Relaxed point defects in Na3ErV2O8 (P21/c)

Each is one defect in a periodic cell, named by the atoms that it adds and removes. Nearby atoms may have rearranged, and its site needn't be the most stable one. Unless it was free, the lattice is the bulk crystal's, which may come from another functional.

One interstitial O atom (Er8Na24O65V16, charge -1, atomic moments summing to 0.9 μB), relaxed in r2SCAN:
113
Lattice="0.3869 9.7011 7.142 -0.3869 9.7011 -7.142 -10.543 0 7.1592" pbc="T T T"
O -0.644 8.342 -5.284
O -2.039 10.999 -3.717
Er -0.207 9.73 -3.568
O -3.843 8.4 -3.393
O -1.267 8.372 -2.208
Na -0.197 15.917 -2.135
V -2.937 7.906 -2.005
O -3.156 6.191 -1.754
O -5.283 11.085 -1.831
O -1.67 3.458 -1.394
Na -2.852 11.095 -1.427
O -1.684 13.191 -1.352
O -3.589 8.757 -0.717
O -8.956 8.776 -0.554
Na -0.281 9.342 -0.19
O -4.578 13.308 -0.234
Na -5.614 9.56 -0.126
Er -2.499 4.976 0.048
Er -2.762 14.569 0.018
O -0.153 5.287 0.065
Na -10.749 9.926 0.206
O -0.95 15.86 0.187
O -6.394 6.142 0.265
O -1.369 6.95 0.289
O -1.885 0.955 0.721
O -1.952 10.6 0.691
O -7.37 10.706 0.699
O -3.889 15.918 1.352
Na -2.701 18.03 1.44
O -3.846 6.085 1.507
V -0.015 6.626 1.53
Na -2.835 8.325 1.459
V -5.487 6.632 1.65
Na -8.152 8.295 1.56
V -5.561 16.33 1.608
V -0.032 16.335 1.572
O -2.276 13.183 1.721
O -2.302 3.493 1.763
O -5.653 8.366 1.842
O -7.805 13.227 1.768
O 0.041 8.349 1.87
V -2.534 1.786 2.022
Na -5.211 3.508 1.974
V -8.016 11.517 2.01
V -2.542 11.475 1.993
Na 0.115 3.505 2.102
Na -5.36 13.23 2.086
O -4.209 1.341 2.169
O -9.69 11.038 2.174
O -4.225 11.095 2.181
O -0.739 5.86 2.827
O -0.622 15.472 2.887
O -6.148 5.909 3.001
O -6.094 15.531 2.976
O -7.121 11.013 3.404
O -1.66 10.981 3.39
Na -2.73 4.997 3.467
Na -8.147 14.746 3.467
Er 0.179 9.709 3.554
Er -5.281 9.758 3.582
Na -2.415 14.345 3.731
Na -7.818 4.643 3.774
O -3.482 8.437 3.761
O -8.905 8.468 3.789
O -4.558 3.902 4.2
O -4.477 13.589 4.191
O -9.98 13.624 4.267
O -9.857 3.886 4.371
O -0.902 8.308 4.908
Na -10.655 6.222 5.008
V -2.575 7.922 5.137
O -6.334 8.433 5.051
Na -5.198 15.875 5.077
O -6.289 18.077 5.07
Na -5.328 6.224 5.169
V -8.01 7.96 5.177
V -7.979 17.668 5.245
O -10.314 11.063 5.34
O -4.783 11.077 5.331
O -8.228 6.247 5.406
O -2.846 6.214 5.408
O -8.261 15.951 5.442
V -10.532 3.009 5.635
V -5.135 3.101 5.553
V -10.557 12.774 5.598
V -5.004 12.802 5.571
Na -7.877 1.432 5.71
Na -2.369 11.045 5.738
Na -7.884 11.113 5.739
O -6.797 3.576 5.764
O -6.678 13.219 5.826
O -8.672 8.745 6.493
O -3.151 8.768 6.465
O -4.029 13.361 6.873
O -9.502 3.152 7.024
O -9.625 13.277 6.965
Na -5.177 9.608 7.07
Er -8.057 4.868 7.176
Er -7.809 14.561 7.156
O -6.131 6.086 7.423
O -7.028 10.657 7.851
O -8.908 15.915 8.535
Na -7.913 8.391 8.674
O -8.834 6.19 8.755
O -7.322 13.224 8.902
O -5.41 8.35 8.993
V -7.593 11.516 9.175
Na -10.339 13.229 9.298
O -9.263 11.143 9.417
O -6.689 11.016 10.559
Er -4.9 9.694 10.712
O -8.467 8.54 11.027
O -9.988 11.016 12.443

One interstitial Na atom (Er8Na25O64V16, charge +1), relaxed in r2SCAN:
113
Lattice="0.3869 9.7011 7.142 -0.3869 9.7011 -7.142 -10.543 0 7.1592" pbc="T T T"
O -0.593 8.318 -5.289
O -1.949 10.997 -3.803
O -3.849 8.414 -3.386
O -1.365 8.521 -2.051
Na -0.188 6.307 -1.992
Na -0.216 15.898 -2.005
V -3.015 7.971 -1.946
O -5.34 11.006 -1.86
O -3.135 6.253 -1.695
Na -2.521 11.026 -1.574
O -1.676 3.508 -1.43
O -1.653 13.235 -1.445
O -3.791 8.754 -0.659
O -8.77 8.744 -0.648
Na -6.16 8.746 -0.339
O -4.536 13.077 -0.161
Er -2.716 4.839 0.028
Na -10.824 9.674 0.031
Er -2.759 14.503 0.02
Na 0.005 9.781 0.096
O -6.386 6.295 0.164
O -0.899 6.106 0.259
Na -4.701 10.689 0.335
O -0.942 15.76 0.299
O -1.871 0.924 0.653
O -2.107 10.628 0.715
O -7.109 10.655 0.675
O -3.805 6.192 1.409
O -3.819 15.856 1.401
Na -2.683 8.274 1.472
V -5.49 16.288 1.531
Na -2.68 17.988 1.454
V -5.462 6.641 1.599
V 0.014 6.616 1.633
Na -8.285 8.286 1.638
O -2.238 3.47 1.719
O -7.783 13.133 1.723
V -0.009 16.296 1.65
O -2.193 13.201 1.772
O -0.243 8.331 1.858
O -5.662 8.355 1.895
V -2.494 1.761 1.959
V -7.901 11.413 1.96
Na -5.301 3.463 2.149
O -9.554 10.862 2.055
V -2.503 11.522 2.091
O -4.168 1.331 2.159
Na -5.354 13.256 2.293
O -4.185 11.204 2.4
O -6.141 15.438 2.824
O -6.112 5.768 2.87
O -0.592 5.827 2.971
O -0.584 15.547 3.024
O -7.069 10.969 3.402
O -1.577 10.998 3.433
Na -8.176 14.682 3.427
Na -8.056 4.873 3.568
Er -10.718 9.69 3.595
Na -2.378 4.676 3.698
Er -5.247 9.694 3.662
O -3.417 8.422 3.781
Na -2.348 14.393 3.755
O -8.923 8.417 3.855
O -9.936 13.519 4.148
O -9.934 3.843 4.21
O -4.406 3.862 4.264
O -4.385 13.628 4.346
O -6.338 17.869 4.764
Na -5.186 15.804 4.893
Na -5.215 6.191 4.989
O -0.852 8.355 5.034
O -6.331 8.372 5.066
V -8.013 17.555 5.11
V -8.011 7.921 5.234
V -2.527 7.902 5.173
O -10.324 11.057 5.342
O -8.264 6.209 5.443
O -2.752 6.186 5.43
O -4.807 11.07 5.371
O -8.333 15.874 5.41
V -5.081 3.029 5.547
V -10.519 12.784 5.525
V -10.539 3.056 5.55
V -5.034 12.781 5.641
Na -7.811 1.393 5.669
O -6.733 3.527 5.71
Na -2.374 11.016 5.713
Na -7.842 11.124 5.674
O -6.703 13.227 5.775
O -3.166 8.714 6.486
O -8.651 8.72 6.552
O -9.626 3.584 6.918
O -9.594 13.325 6.874
O -4.174 13.288 7.048
Er -7.803 4.844 7.149
Na -5.168 9.576 7.06
Er -7.769 14.576 7.161
O -5.95 6.083 7.258
O -7.003 10.658 7.787
O -8.848 6.161 8.614
O -8.879 15.846 8.612
Na -7.803 8.334 8.662
O -5.356 8.296 8.931
O -7.415 13.17 8.88
V -7.639 11.453 9.111
Na -10.321 3.369 9.162
Na -10.294 13.203 9.191
O -9.319 10.998 9.251
O -6.751 10.922 10.496
Er -4.9 9.678 10.622
Er -10.346 9.69 10.752
O -8.576 8.388 10.93
O -9.877 11.042 12.48

One interstitial Er atom (Er9Na24O64V16, charge +3), loosely relaxed in r2SCAN:
113
Lattice="0.3869 9.7011 7.142 -0.3869 9.7011 -7.142 -10.543 0 7.1592" pbc="T T T"
O -0.597 8.32 -5.28
O -1.94 10.96 -3.816
O -3.851 8.408 -3.358
O -1.333 8.391 -2.104
V -2.978 7.904 -1.989
Na -0.132 15.894 -1.979
O -5.29 10.979 -1.83
O -3.144 6.206 -1.743
Na -2.533 11.008 -1.551
O -1.638 3.505 -1.404
O -1.646 13.203 -1.444
O -3.659 8.663 -0.574
Na -6.155 8.746 -0.364
O -4.524 13.066 -0.14
Er -2.733 4.768 -0.013
Er -2.739 14.499 -0.019
Na -10.764 9.765 0.121
O -6.415 6.363 0.212
O -0.975 15.81 0.25
O -1.184 6.405 0.429
Na -4.799 10.72 0.428
O -7.129 10.593 0.649
O -2.09 10.394 0.83
O -3.763 6.269 1.335
Er -2.552 8.168 1.313
Na -2.642 17.982 1.319
O -3.757 15.808 1.447
V -5.45 6.69 1.605
Na -8.343 8.294 1.599
V -5.432 16.275 1.561
V -0.025 16.304 1.607
O -2.217 3.436 1.685
V 0.015 6.67 1.691
O -2.139 13.116 1.688
O -7.707 13.077 1.752
O -5.476 8.415 1.861
V -2.489 1.726 1.952
O -0.365 8.388 1.953
V -7.846 11.353 1.973
O -9.508 10.83 2.101
V -2.449 11.478 2.131
O -4.172 1.339 2.155
Na -5.275 3.461 2.174
Na -5.311 13.256 2.257
O -4.12 11.203 2.46
O -6.12 15.449 2.845
O -6.041 5.835 2.906
O -0.544 5.839 3.012
O -0.587 15.499 2.956
O -3.193 8.355 3.428
O -6.963 10.863 3.369
O -1.529 11.017 3.488
Na -2.517 14.581 3.514
Er -10.685 9.66 3.621
Na -2.278 4.551 3.734
Na -7.89 4.764 3.692
Na -7.922 14.375 3.691
Er -5.126 9.655 3.77
O -8.918 8.349 3.863
O -9.911 13.491 4.176
O -4.366 3.849 4.289
O -9.878 3.914 4.288
O -4.382 13.65 4.33
O -6.336 17.881 4.75
Na -5.218 15.827 4.921
Na -10.625 6.258 5.038
V -2.473 7.889 4.989
O -6.288 8.335 5.04
Na -5.211 6.152 5.063
O -0.82 8.356 5.05
V -8.013 17.537 5.065
V -7.972 7.89 5.236
O -2.734 6.214 5.371
O -10.32 11.03 5.374
O -4.836 11.13 5.398
O -8.29 15.862 5.413
O -8.186 6.181 5.482
V -5.05 3.008 5.561
V -10.492 3.102 5.607
Na -7.765 11.07 5.633
V -10.503 12.76 5.551
V -5.067 12.839 5.622
Na -7.767 1.372 5.681
O -6.705 3.515 5.718
Na -2.346 11.062 5.711
O -6.744 13.288 5.683
O -3.325 8.816 6.085
O -8.436 18.444 6.42
O -8.6 8.707 6.551
O -9.592 13.308 6.909
O -9.644 3.663 7.003
O -4.252 13.382 7.053
Er -7.746 4.817 7.198
Na -5.094 9.704 7.16
Er -7.775 14.571 7.188
O -5.898 6.063 7.3
Na -10.279 9.987 7.411
O -1.538 10.548 7.782
O -7.022 10.667 7.802
O -8.908 6.217 8.505
Na -7.675 8.292 8.629
O -8.9 15.869 8.552
O -5.264 8.295 8.925
O -7.362 13.188 8.907
V -7.622 11.476 9.132
Na -10.269 3.306 9.214
O -9.312 11.043 9.303
Na -10.278 13.276 9.285
O -6.737 10.929 10.51
Er -4.894 9.689 10.63
O -8.576 8.326 10.855
Er -10.243 9.75 10.853
O -9.797 11.09 12.542

One interstitial Er atom (Er9Na24O64V16, charge +2, atomic moments summing to 0.9 μB), loosely relaxed in r2SCAN:
113
Lattice="0.3869 9.7011 7.142 -0.3869 9.7011 -7.142 -10.543 0 7.1592" pbc="T T T"
O -0.588 8.324 -5.29
O -1.935 10.973 -3.819
O -3.845 8.435 -3.353
O -1.336 8.406 -2.124
V -2.979 7.906 -1.984
Na -0.145 15.882 -1.985
O -3.169 6.206 -1.772
O -5.288 10.973 -1.836
Na -2.529 11.002 -1.561
O -1.643 3.524 -1.415
O -1.639 13.206 -1.447
O -3.661 8.659 -0.571
Na -6.162 8.73 -0.353
O -4.518 13.062 -0.15
Er -2.666 4.839 0.006
Er -2.739 14.497 -0.021
Na -10.786 9.73 0.073
O -6.426 6.36 0.219
O -0.965 15.792 0.269
O -1.25 6.485 0.411
Na -4.765 10.682 0.407
O -7.114 10.605 0.648
O -2.125 10.422 0.803
Er -2.481 8.136 1.319
Na -2.661 17.998 1.323
O -3.793 6.257 1.373
O -3.747 15.815 1.445
V -5.468 6.692 1.623
Na -8.347 8.299 1.602
V -5.424 16.272 1.555
V -0.02 16.303 1.623
O -2.232 3.439 1.684
O -2.137 13.128 1.687
V 0.068 6.614 1.752
O -7.708 13.079 1.754
V -2.489 1.733 1.948
O -5.51 8.418 1.874
O -0.404 8.435 1.941
V -7.845 11.358 1.971
Na -5.259 3.479 2.14
O -9.507 10.833 2.088
V -2.468 11.485 2.115
O -4.172 1.337 2.15
Na -5.311 13.255 2.229
O -4.143 11.218 2.447
O -6.103 15.446 2.845
O -6.071 5.838 2.92
O -0.578 15.521 2.987
O -0.585 5.803 3.069
O -6.973 10.87 3.377
O -3.209 8.362 3.464
O -1.551 11.019 3.47
Er -10.683 9.668 3.613
Na -2.474 14.532 3.55
Na -2.31 4.569 3.731
Na -7.897 4.751 3.701
Na -7.939 14.407 3.663
Er -5.128 9.667 3.755
O -8.909 8.365 3.852
O -9.882 13.453 4.187
O -4.38 3.839 4.275
O -9.881 3.905 4.275
O -4.386 13.636 4.302
O -6.327 17.871 4.752
Na -5.198 15.815 4.924
V -2.476 7.885 5.01
O -6.273 8.333 5.03
Na -5.212 6.152 5.059
Na -10.649 6.276 5.12
O -0.819 8.348 5.076
V -8.008 17.539 5.072
V -7.961 7.899 5.223
O -2.749 6.209 5.388
O -10.331 11.014 5.39
O -4.82 11.128 5.403
O -8.299 15.862 5.417
O -8.187 6.195 5.471
V -5.056 3.002 5.556
V -10.501 3.091 5.593
V -10.499 12.746 5.559
V -5.049 12.843 5.617
Na -7.797 1.376 5.685
O -6.706 3.509 5.714
Na -7.765 11.077 5.651
Na -2.342 11.078 5.706
O -6.729 13.291 5.691
O -3.297 8.801 6.141
O -8.414 18.446 6.435
O -8.573 8.734 6.531
O -9.588 13.296 6.918
O -9.636 3.635 6.984
O -4.22 13.41 7.023
Er -7.767 4.841 7.211
Na -5.091 9.699 7.155
Er -7.774 14.57 7.186
O -5.872 6.045 7.291
Na -10.307 9.92 7.409
O -1.53 10.557 7.78
O -7.005 10.665 7.811
O -8.813 6.21 8.491
Na -7.696 8.271 8.627
O -8.897 15.863 8.564
O -5.259 8.292 8.919
O -7.355 13.186 8.905
V -7.619 11.474 9.137
Na -10.275 3.359 9.215
O -9.306 11.046 9.293
Na -10.277 13.263 9.276
O -6.739 10.931 10.522
Er -4.9 9.687 10.628
Er -10.288 9.696 10.789
O -8.562 8.341 10.87
O -9.835 11.079 12.512

O in place of one Na atom (Er8Na23O65V16, charge +1), loosely relaxed in r2SCAN:
112
Lattice="0.3869 9.7011 7.142 -0.3869 9.7011 -7.142 -10.543 0 7.1592" pbc="T T T"
O -0.649 8.362 -5.288
O -1.976 10.936 -3.942
O -3.798 8.536 -3.27
O -1.238 8.251 -2.206
Na -0.196 15.897 -2.068
V -2.882 7.985 -1.97
O -5.468 11.047 -1.794
O -3.247 6.347 -1.701
O -1.67 3.571 -1.492
O -1.642 13.343 -1.462
O -2.958 10.239 -0.523
O -3.439 8.846 -0.397
O -4.611 13.277 -0.149
Er -2.792 14.564 -0.052
Er -2.697 4.835 0.018
Na -5.545 9.709 0.007
Na -10.887 9.799 0.08
O -6.416 6.164 0.205
O -0.9 6.159 0.181
O -0.993 15.874 0.209
O -1.985 10.375 0.549
O -7.417 10.656 0.687
O -3.82 6.222 1.325
Na -8.201 8.321 1.46
O -3.773 15.856 1.489
Na -2.678 18.056 1.46
V -5.489 6.638 1.578
V 0.016 6.639 1.57
V -5.452 16.332 1.609
V -0.049 16.353 1.574
O -2.282 3.501 1.705
Na -2.58 8.094 1.739
O -2.266 13.105 1.668
O -7.776 13.195 1.732
O -0.207 8.355 1.835
V -2.544 1.773 1.899
O -5.721 8.351 1.856
V -2.6 11.455 1.945
V -8.015 11.487 2.004
O -4.226 1.326 2.114
Na -5.273 3.51 2.091
Na -5.402 13.246 2.136
O -9.691 11.044 2.156
O -4.231 11.103 2.184
O -6.051 5.781 2.9
O -0.645 5.843 2.884
O -6.103 15.522 2.919
O -0.637 15.507 2.901
O -1.642 10.895 3.207
O -7.107 10.99 3.388
Na -8.131 14.71 3.454
Na -2.626 14.682 3.457
Er -5.315 0.066 3.57
Er -10.719 9.746 3.603
Er -5.332 9.666 3.627
Na -2.369 4.597 3.736
Na -7.85 4.692 3.707
O -8.908 8.434 3.77
O -3.466 8.474 3.8
O -4.424 3.826 4.245
O -9.886 3.892 4.227
O -9.915 13.587 4.206
O -4.43 13.614 4.22
O -0.883 8.357 4.95
Na -10.63 6.152 5.01
Na -5.233 6.197 5.041
O -6.336 8.327 4.997
O -6.297 18.042 4.991
Na -5.328 15.865 5.061
V -7.981 17.631 5.143
V -8.02 7.914 5.155
V -2.557 7.922 5.164
O -10.294 11.076 5.325
O -4.81 11.077 5.293
O -8.262 6.206 5.412
O -2.822 6.207 5.381
O -8.246 15.93 5.41
V -10.54 3.096 5.542
V -10.551 12.797 5.538
V -5.046 12.793 5.547
V -5.086 3.065 5.578
Na -7.839 11.124 5.64
Na -2.365 11.078 5.583
Na -7.788 1.397 5.677
O -6.75 3.596 5.68
O -6.71 13.236 5.74
O -8.626 18.49 6.426
O -8.625 8.729 6.481
O -3.159 8.717 6.5
O -9.65 3.59 6.936
O -9.649 13.295 6.928
O -4.143 13.294 6.932
Er -7.804 4.86 7.142
Er -7.829 14.559 7.142
Na -4.967 9.845 7.253
Na -10.315 9.895 7.3
O -5.97 6.143 7.365
O -1.589 10.699 7.672
O -7.026 10.659 7.78
O -8.93 15.91 8.508
O -8.855 6.177 8.592
Na -7.691 8.293 8.566
O -7.406 13.183 8.873
O -5.27 8.345 9.006
V -7.66 11.473 9.096
Na -10.386 3.464 9.219
O -9.351 11.039 9.244
Na -10.326 13.279 9.246
O -6.788 10.951 10.49
Er -10.25 9.65 10.758
O -8.46 8.404 10.859
O -9.955 11.079 12.433

O in place of one Na atom (Er8Na23O65V16, charge -1), loosely relaxed in r2SCAN:
112
Lattice="0.3869 9.7011 7.142 -0.3869 9.7011 -7.142 -10.543 0 7.1592" pbc="T T T"
O -0.671 8.352 -5.289
O -1.987 10.92 -3.946
Er -5.601 9.724 -3.51
Er -0.214 9.707 -3.541
O -3.837 8.39 -3.298
Na -0.154 6.196 -2.111
O -1.223 8.352 -2.089
O -4.495 11.188 -2.106
Na -0.204 15.878 -2.064
V -2.909 7.911 -1.921
O -3.085 6.177 -1.751
O -5.837 10.91 -1.483
O -1.609 13.41 -1.517
O -1.648 3.54 -1.437
O -3.56 8.56 -0.537
Na -0.243 9.515 -0.202
O -4.631 13.379 -0.206
Er -2.705 4.869 0.022
Er -2.708 14.554 0.006
O -0.851 6.099 0.217
O -6.37 6.185 0.181
O -0.931 15.871 0.206
Na -5.086 9.945 0.346
O -1.902 1.018 0.517
O -1.942 10.517 0.828
O -7.332 10.6 0.801
O -3.798 6.178 1.429
Na -8.111 8.371 1.425
O -3.797 15.908 1.39
V -5.466 6.648 1.583
V 0.03 6.605 1.611
Na -2.675 8.262 1.582
V -5.465 16.357 1.583
V -0.005 16.353 1.581
Na -2.717 18.026 1.554
O -2.301 3.49 1.727
O -7.721 13.181 1.729
O -2.263 13.161 1.688
O -0.237 8.315 1.838
V -2.531 1.758 1.879
O -5.661 8.353 1.904
O -4.206 1.271 2.04
V -2.542 11.464 2.041
Na -5.266 3.5 2.079
V -7.97 11.478 2.069
O -9.642 11.044 2.22
O -4.241 11.082 2.227
Na -5.319 13.247 2.158
O -6.107 5.818 2.886
O -0.603 5.785 2.925
O -6.072 15.498 2.888
O -0.574 15.478 2.892
Na -8.099 14.699 3.449
Er 0.176 9.726 3.539
O -7.088 11.019 3.486
O -1.645 11.039 3.459
Na -7.863 4.688 3.718
Na -2.412 4.665 3.714
Er -5.29 9.714 3.658
Na -2.395 14.399 3.67
O -8.917 8.411 3.754
O -3.432 8.479 3.829
O -9.9 3.879 4.238
O -4.516 3.994 4.224
O -9.859 13.539 4.184
O -4.428 13.61 4.259
O -6.364 17.961 4.841
Na -5.218 6.242 5.036
O -6.361 8.343 5.002
O -0.848 8.38 5.014
Na -5.171 15.946 4.999
V -8.03 17.626 5.103
V -8.04 7.915 5.153
V -2.528 7.941 5.2
O -10.315 11.08 5.32
O -8.279 6.204 5.424
O -2.779 6.229 5.414
O -4.792 11.08 5.357
O -8.321 15.922 5.387
V -5.041 3.108 5.543
V -10.532 12.801 5.525
V -10.518 3.069 5.563
Na -2.394 11.111 5.628
V -5.054 12.795 5.583
O -6.737 3.579 5.692
Na -7.904 11.1 5.725
Na -7.812 1.352 5.76
O -6.721 13.224 5.763
O -8.572 18.497 6.434
O -8.685 8.741 6.461
O -3.14 8.733 6.537
O -9.611 3.573 6.946
O -9.627 13.322 6.91
Na 0.323 9.585 7.039
O -4.151 13.302 6.964
Er -7.805 14.6 7.126
Er -7.783 4.853 7.154
O -6.006 6.193 7.342
Na -4.947 9.86 7.312
O -7.009 10.661 7.802
O -8.875 15.966 8.5
O -8.83 6.175 8.621
Na -7.772 8.386 8.575
O -7.372 13.22 8.854
O -5.286 8.361 9.025
V -7.587 11.508 9.128
Na -10.393 3.411 9.221
Na -10.328 13.204 9.215
O -9.257 11.087 9.363
O -6.629 11.05 10.485
O -8.555 8.448 10.872
O -9.891 11.062 12.45

O in place of one Na atom (Er8Na23O65V16, charge -3), relaxed in r2SCAN:
112
Lattice="0.3869 9.7011 7.142 -0.3869 9.7011 -7.142 -10.543 0 7.1592" pbc="T T T"
O -0.748 8.319 -5.319
O -1.913 10.927 -3.943
Er -5.577 9.751 -3.441
O -3.75 8.467 -3.265
O -1.173 8.286 -2.08
V -2.87 7.896 -1.904
Na -0.357 15.806 -1.947
O -3.135 6.165 -1.775
O -5.674 11.045 -1.776
O -1.554 13.48 -1.538
O -1.544 3.477 -1.331
O -3.494 8.57 -0.519
O -4.053 12.398 -0.332
Na -0.243 9.506 -0.192
O -5.524 14.286 -0.138
Er -3.095 14.342 -0.089
Er -2.688 4.827 -0.031
Na -10.86 9.746 0.071
O -6.39 6.137 0.195
O -0.88 6.082 0.227
Na -4.858 10.241 0.17
O -1.102 15.752 0.296
O -7.207 10.588 0.805
O -1.926 10.512 0.86
O -3.784 6.145 1.389
Na -8.081 8.284 1.388
O -3.837 15.875 1.383
V -5.508 16.426 1.522
Na -2.774 18.002 1.488
V -5.448 6.602 1.576
V 0.055 6.568 1.602
Na -2.648 8.24 1.579
V -0.107 16.299 1.569
O -2.24 3.485 1.708
O -2.289 13.196 1.714
O -0.181 8.291 1.83
O -7.764 13.118 1.77
V -2.498 1.765 1.914
O -5.644 8.305 1.871
V -7.963 11.41 2.044
V -2.536 11.493 2.048
O -9.635 10.903 2.095
Na -5.355 13.237 2.078
O -4.176 1.352 2.176
Na -5.224 3.493 2.215
O -4.221 11.09 2.295
O -6.2 15.538 2.779
O -6.05 5.75 2.893
O -0.555 5.774 2.947
O -0.594 15.495 2.958
Na -2.684 14.77 3.337
Na -8.222 14.767 3.365
Er 0.193 9.718 3.549
O -7.145 10.946 3.498
O -1.61 11.063 3.455
Er -10.732 9.622 3.596
Er -5.296 9.692 3.596
Na -2.349 4.618 3.707
O -8.901 8.307 3.681
Na -7.805 4.544 3.773
O -3.432 8.468 3.775
O -9.833 13.449 4.135
O -9.902 3.856 4.188
O -4.476 13.637 4.237
O -4.349 3.843 4.365
O -6.37 17.929 4.84
O -6.352 8.337 4.938
O -0.873 8.359 4.984
Na -5.271 15.888 4.966
Na -10.616 6.102 5.069
Na -5.223 6.156 5.095
V -8.014 7.86 5.104
V -8.038 17.586 5.106
V -2.553 7.922 5.16
O -10.364 11.03 5.288
O -4.786 11.065 5.315
O -8.183 6.154 5.389
O -2.798 6.216 5.365
O -8.316 15.879 5.393
V -10.537 12.765 5.49
V -10.413 3.049 5.564
O -6.839 3.455 5.572
Na -2.362 11.114 5.623
V -5.05 12.773 5.562
Na -7.622 1.302 5.716
V -5.029 3.089 5.716
Na -7.955 11.08 5.693
O -6.714 13.177 5.779
O -8.724 8.714 6.363
O -8.565 18.46 6.443
O -3.187 8.717 6.487
O -9.463 3.586 6.884
O -9.591 13.238 6.871
O -4.132 13.256 6.945
Er -7.404 4.834 7.118
Er -7.82 14.542 7.145
Na -5.039 9.748 7.233
O -6.278 6.816 7.38
O -7.063 10.592 7.727
O -1.57 10.673 7.682
O -8.975 15.902 8.421
Na -7.788 8.295 8.463
O -8.842 6.087 8.563
O -7.327 13.152 8.85
Na -10.256 3.424 9.11
O -5.062 8.394 9.105
V -7.622 11.436 9.07
Na -10.427 13.217 9.221
O -9.306 11.069 9.3
O -6.718 10.867 10.401
O -8.561 8.395 10.874
O -9.813 11.025 12.453

O in place of one Na atom (Er8Na23O65V16, charge -2, atomic moments summing to 0.9 μB), relaxed in r2SCAN:
112
Lattice="0.3869 9.7011 7.142 -0.3869 9.7011 -7.142 -10.543 0 7.1592" pbc="T T T"
O -0.724 8.315 -5.322
O -1.919 10.936 -3.947
Er -0.193 9.633 -3.565
Er -5.583 9.717 -3.486
O -3.766 8.442 -3.315
O -1.192 8.308 -2.085
Na -0.295 15.819 -1.962
V -2.888 7.91 -1.929
O -3.13 6.18 -1.769
O -5.586 11.054 -1.799
O -1.593 13.416 -1.514
O -1.554 3.485 -1.35
O -3.537 8.601 -0.564
Na -0.237 9.516 -0.192
O -4.215 12.495 -0.192
O -5.396 14.191 -0.102
Er -2.986 14.395 -0.059
Er -2.695 4.835 -0.031
Na -10.874 9.731 0.052
O -6.397 6.143 0.209
O -0.879 6.085 0.232
Na -4.96 10.188 0.214
O -1.077 15.744 0.287
O -7.245 10.613 0.748
O -1.951 10.535 0.823
O -3.786 6.169 1.374
Na -8.09 8.291 1.389
O -3.813 15.904 1.4
Na -2.659 8.263 1.545
V -5.486 16.402 1.545
Na -2.727 18.016 1.47
V -5.447 6.622 1.579
V 0.053 6.578 1.601
V -0.086 16.297 1.574
O -2.258 3.484 1.704
O -2.283 13.189 1.722
O -0.188 8.297 1.826
O -7.764 13.13 1.762
V -2.506 1.762 1.905
O -5.649 8.329 1.863
V -7.969 11.415 2.022
O -9.638 10.918 2.097
V -2.533 11.483 2.052
Na -5.347 13.19 2.12
O -4.184 1.332 2.158
Na -5.238 3.493 2.151
O -4.212 11.069 2.306
O -6.161 15.521 2.809
O -6.031 5.774 2.908
O -0.554 5.783 2.945
O -0.588 15.496 2.956
O -1.593 11.034 3.44
Na -8.187 14.728 3.405
Na -2.662 14.747 3.374
O -7.128 10.938 3.455
Er -5.285 9.677 3.621
Na -7.847 4.637 3.706
Na -2.34 4.615 3.706
O -8.904 8.327 3.704
O -3.429 8.437 3.777
O -9.869 13.475 4.15
O -9.899 3.859 4.188
O -4.46 13.63 4.245
O -4.359 3.816 4.331
O -6.358 17.948 4.861
O -6.355 8.329 4.968
O -0.861 8.353 4.988
Na -5.255 15.899 5.007
Na -10.652 6.12 5.076
Na -5.199 6.21 5.077
V -8.023 7.864 5.123
V -8.028 17.585 5.106
V -2.539 7.91 5.16
O -10.335 11.031 5.287
O -4.791 11.067 5.323
O -8.217 6.155 5.405
O -2.785 6.2 5.377
O -8.304 15.88 5.397
O -6.834 3.501 5.54
V -10.545 12.756 5.502
V -10.426 3.056 5.557
V -5.105 3.076 5.632
Na -2.354 11.109 5.611
V -5.052 12.776 5.565
Na -7.674 1.275 5.685
Na -7.933 11.065 5.695
O -6.721 13.181 5.763
O -8.71 8.707 6.399
O -8.578 18.457 6.433
O -3.181 8.708 6.481
O -9.478 3.598 6.891
O -9.606 13.25 6.875
O -4.145 13.269 6.952
Er -7.536 4.829 7.14
Er -7.817 14.538 7.142
Na -5.006 9.787 7.242
O -6.189 6.625 7.338
O -1.567 10.67 7.679
O -7.045 10.595 7.753
O -8.956 15.894 8.446
Na -7.751 8.292 8.488
O -8.832 6.097 8.563
O -7.324 13.156 8.851
Na -10.297 3.412 9.135
O -5.169 8.386 9.068
V -7.611 11.44 9.09
Na -10.417 13.205 9.218
O -9.292 11.068 9.311
O -6.707 10.888 10.436
Er -10.335 9.705 10.709
O -8.54 8.389 10.865
O -9.811 11.037 12.452
